Relaxed surfaces of Pt5SbP (P4/mmm)

Miller indices refer to the conventional cell with roughly a = 3.9 Å, c = 7.3 Å. A slab's termination, or an adsorbate's site, needn't be the most stable one. Unless it was free, the lattice is the bulk crystal's, which may come from another functional.

A (001) slab with H added as an adsorbate (1 H, 2 P, 10 Pt and 2 Sb atoms), relaxed in RPBE with the first 9 atoms held:
15
Lattice="5.6677 0 0 0 5.6677 0 0 0 21.6409" pbc="T T F"
P 0 0 6.226
Pt 1.442 1.442 7.414
Pt 4.226 1.442 7.414
Pt 1.442 4.226 7.414
Pt 4.226 4.226 7.414
Pt 2.834 2.834 9.497
Pt 0 0 9.643
Sb 2.834 0 9.57
Sb 0 2.834 9.57
Pt 1.376 1.376 11.756
Pt 4.292 1.376 11.756
Pt 1.376 4.292 11.756
Pt 4.292 4.292 11.757
P 2.834 2.834 12.821
H 2.834 2.834 14.246

A (001) slab with H added as an adsorbate (1 H, 2 P, 10 Pt and 2 Sb atoms), relaxed in RPBE with the first 9 atoms held:
15
Lattice="5.6677 0 0 0 5.6677 0 0 0 21.6409" pbc="T T F"
P 0 0 6.226
Pt 1.442 1.442 7.414
Pt 4.226 1.442 7.414
Pt 1.442 4.226 7.414
Pt 4.226 4.226 7.414
Pt 2.834 2.834 9.497
Pt 0 0 9.643
Sb 2.834 0 9.57
Sb 0 2.834 9.57
Pt 1.395 1.404 11.713
Pt 1.395 4.263 11.713
Pt 4.257 1.424 11.799
Pt 4.257 4.243 11.799
H 4.511 0 12.77
P 2.765 2.834 13.002

A (001) slab with CO added as an adsorbate (1 C, 1 O, 2 P, 10 Pt and 2 Sb atoms), relaxed in RPBE with the first 9 atoms held:
16
Lattice="5.6677 0 0 0 5.6677 0 0 0 21.6409" pbc="T T F"
P 0 0 6.226
Pt 1.442 1.442 7.414
Pt 4.226 1.442 7.414
Pt 1.442 4.226 7.414
Pt 4.226 4.226 7.414
Pt 2.834 2.834 9.497
Pt 0 0 9.643
Sb 2.834 0 9.57
Sb 0 2.834 9.57
Pt 1.409 4.263 11.687
Pt 4.258 4.263 11.687
Pt 1.423 1.41 11.939
Pt 4.244 1.41 11.939
P 2.834 2.997 13.075
C 0 1.065 13.337
O 0 0.829 14.49

A (001) slab with CO added as an adsorbate (1 C, 1 O, 2 P, 10 Pt and 2 Sb atoms), relaxed in RPBE with the first 9 atoms held:
16
Lattice="5.6677 0 0 0 5.6677 0 0 0 21.6409" pbc="T T F"
P 0 0 6.226
Pt 1.442 1.442 7.414
Pt 4.226 1.442 7.414
Pt 1.442 4.226 7.414
Pt 4.226 4.226 7.414
Pt 2.834 2.834 9.497
Pt 0 0 9.643
Sb 2.834 0 9.57
Sb 0 2.834 9.57
Pt 1.396 1.396 11.821
Pt 4.272 1.396 11.821
Pt 1.396 4.272 11.821
Pt 4.272 4.272 11.821
C 0 0 12.948
P 2.834 2.834 13.058
O 0 0 14.146

A (001) slab with CO added as an adsorbate (1 C, 1 O, 2 P, 10 Pt and 2 Sb atoms), relaxed in RPBE with the first 9 atoms held:
16
Lattice="5.6677 0 0 0 5.6677 0 0 0 21.6409" pbc="T T F"
P 0 0 6.226
Pt 1.442 1.442 7.414
Pt 4.226 1.442 7.414
Pt 1.442 4.226 7.414
Pt 4.226 4.226 7.414
Pt 2.834 2.834 9.497
Pt 0 0 9.643
Sb 2.834 0 9.57
Sb 0 2.834 9.57
Pt 1.497 1.497 11.714
Pt 4.393 1.692 11.702
Pt 1.692 4.393 11.702
Pt 4.649 4.649 12.205
P 2.881 2.881 12.99
C 4.899 4.899 14.027
O 5.089 5.089 15.15

A (001) slab (2 P, 10 Pt and 2 Sb atoms), relaxed in RPBE with the first 9 atoms held:
14
Lattice="5.6677 0 0 0 5.6677 0 0 0 21.6409" pbc="T T F"
P 0 0 6.226
Pt 1.442 1.442 7.414
Pt 4.226 1.442 7.414
Pt 1.442 4.226 7.414
Pt 4.226 4.226 7.414
Pt 2.834 2.834 9.497
Pt 0 0 9.643
Sb 2.834 0 9.57
Sb 0 2.834 9.57
Pt 1.393 1.393 11.723
Pt 4.275 1.393 11.723
Pt 1.393 4.275 11.722
Pt 4.275 4.275 11.722
P 2.834 2.834 12.92
